Relaxed structures: Fm-3m Pt(110) on P63/mmc Cd(10-10)

6 cells of Pt(110) on 4 of Cd(10-10), with [1-10] along [0001]; the film is strained by +1.0% and −0.3% in the plane and −0.2% along its normal. The learned potential PET-MAD placed the film on the substrate, for up to three pairs of terminations. DFT then relaxed up to 6 Å on each side of the interface, with the rest of the substrate held and the rest of the film rigid, and the same atoms of each slab alone.

The interface (Cd40Pt54), relaxed in r2SCAN+rVV10:
94
Lattice="0 5.5486 0 -11.9236 0 0 0 0 38.4" pbc="T T F"
Cd -11.915 4.15 7.348
Cd -8.934 4.15 7.348
Cd -5.953 4.15 7.348
Cd -2.972 4.15 7.348
Cd -10.43 1.382 7.819
Cd -7.449 1.382 7.819
Cd -4.468 1.382 7.819
Cd -1.487 1.382 7.819
Cd -10.433 4.161 9.98
Cd -7.452 4.161 9.98
Cd -4.471 4.161 9.98
Cd -1.49 4.161 9.98
Cd -8.944 1.391 10.634
Cd -5.963 1.391 10.634
Cd -2.982 1.391 10.634
Cd -0.001 1.391 10.634
Cd -8.943 4.162 12.508
Cd -5.962 4.162 12.508
Cd -2.981 4.162 12.508
Cd 0 4.162 12.508
Cd -10.433 1.387 13.369
Cd -7.452 1.387 13.369
Cd -4.471 1.387 13.369
Cd -1.49 1.387 13.369
Cd -10.392 4.037 15.143
Cd -1.483 4.194 15.211
Cd -7.407 4.437 15.21
Cd -4.407 4.398 15.177
Cd -9.066 1.317 15.834
Cd -5.986 1.991 15.838
Cd -2.899 1.749 15.892
Cd -0.023 1.051 16.024
Cd -4.577 0.374 17.741
Cd -11.728 3.522 17.697
Cd -8.879 3.474 17.777
Cd -7.314 0.579 17.971
Cd -1.916 0.637 18.515
Cd -2.518 3.398 18.523
Cd -10.265 0.674 18.618
Cd -6.079 3.329 18.657
Pt -4.201 1.928 20.098
Pt -8.226 2.023 20.1
Pt -0.232 2.064 20.067
Pt -8.224 4.766 20.105
Pt -4.223 4.752 20.138
Pt -0.233 4.772 20.081
Pt -6.222 0.606 21.439
Pt -10.197 0.629 21.477
Pt -2.213 0.607 21.476
Pt -10.193 3.402 21.454
Pt -6.207 3.369 21.49
Pt -2.228 3.377 21.483
Pt -8.199 2 22.869
Pt -4.224 1.99 22.875
Pt -0.244 2.004 22.871
Pt -8.199 4.778 22.863
Pt -4.224 4.774 22.874
Pt -0.245 4.776 22.87
Pt -6.212 0.611 24.246
Pt -10.183 3.388 24.247
Pt -10.184 0.612 24.252
Pt -2.235 0.612 24.252
Pt -6.214 3.387 24.256
Pt -2.235 3.387 24.255
Pt -8.198 1.998 25.639
Pt -4.223 1.998 25.639
Pt -0.249 1.998 25.639
Pt -8.198 4.773 25.639
Pt -4.223 4.773 25.639
Pt -0.249 4.773 25.639
Pt -10.185 0.611 26.997
Pt -6.21 0.611 26.997
Pt -2.236 0.611 26.997
Pt -10.185 3.385 26.997
Pt -6.21 3.385 26.997
Pt -2.236 3.385 26.997
Pt -8.196 1.997 28.371
Pt -4.221 1.997 28.371
Pt -0.247 1.997 28.371
Pt -8.196 4.772 28.371
Pt -4.221 4.772 28.371
Pt -0.247 4.772 28.371
Pt -10.179 0.608 29.876
Pt -6.205 0.608 29.876
Pt -2.23 0.608 29.876
Pt -10.179 3.382 29.876
Pt -6.205 3.382 29.876
Pt -2.23 3.382 29.876
Pt -8.19 1.993 31.034
Pt -4.216 1.993 31.034
Pt -0.241 1.993 31.034
Pt -8.19 4.768 31.034
Pt -4.216 4.768 31.034
Pt -0.241 4.768 31.034

The strained slab of Fm-3m Pt(110) alone (Pt54), relaxed in r2SCAN+rVV10:
54
Lattice="0 5.5486 0 -11.9236 0 0 0 0 24" pbc="T T F"
Pt -8.19 2.002 6.629
Pt -4.215 2.002 6.629
Pt -0.241 2.002 6.629
Pt -8.19 4.776 6.629
Pt -4.215 4.776 6.629
Pt -0.241 4.776 6.629
Pt -10.178 0.615 7.77
Pt -6.203 0.615 7.769
Pt -2.228 0.615 7.77
Pt -10.178 3.389 7.77
Pt -6.203 3.389 7.771
Pt -2.229 3.389 7.77
Pt -8.193 2.005 9.288
Pt -4.218 2.005 9.288
Pt -0.243 2.005 9.288
Pt -8.193 4.779 9.288
Pt -4.218 4.779 9.288
Pt -0.243 4.779 9.288
Pt -10.181 0.619 10.615
Pt -6.206 0.619 10.614
Pt -2.232 0.619 10.615
Pt -10.181 3.393 10.615
Pt -6.206 3.393 10.615
Pt -2.232 3.393 10.615
Pt -8.194 2.007 12.008
Pt -4.22 2.007 12.008
Pt -0.245 2.007 12.008
Pt -8.194 4.781 12.008
Pt -4.22 4.781 12.008
Pt -0.245 4.781 12.008
Pt -10.181 0.619 13.366
Pt -6.207 0.619 13.366
Pt -2.232 0.619 13.366
Pt -10.181 3.393 13.366
Pt -6.207 3.393 13.366
Pt -2.232 3.393 13.366
Pt -8.192 2.006 14.739
Pt -4.218 2.006 14.739
Pt -0.243 2.006 14.739
Pt -8.192 4.78 14.739
Pt -4.218 4.78 14.739
Pt -0.243 4.78 14.739
Pt -10.176 0.616 16.244
Pt -6.201 0.616 16.244
Pt -2.227 0.616 16.244
Pt -10.176 3.39 16.244
Pt -6.201 3.39 16.244
Pt -2.227 3.39 16.244
Pt -8.187 2.002 17.402
Pt -4.212 2.002 17.402
Pt -0.237 2.002 17.402
Pt -8.187 4.776 17.402
Pt -4.212 4.776 17.402
Pt -0.237 4.776 17.402
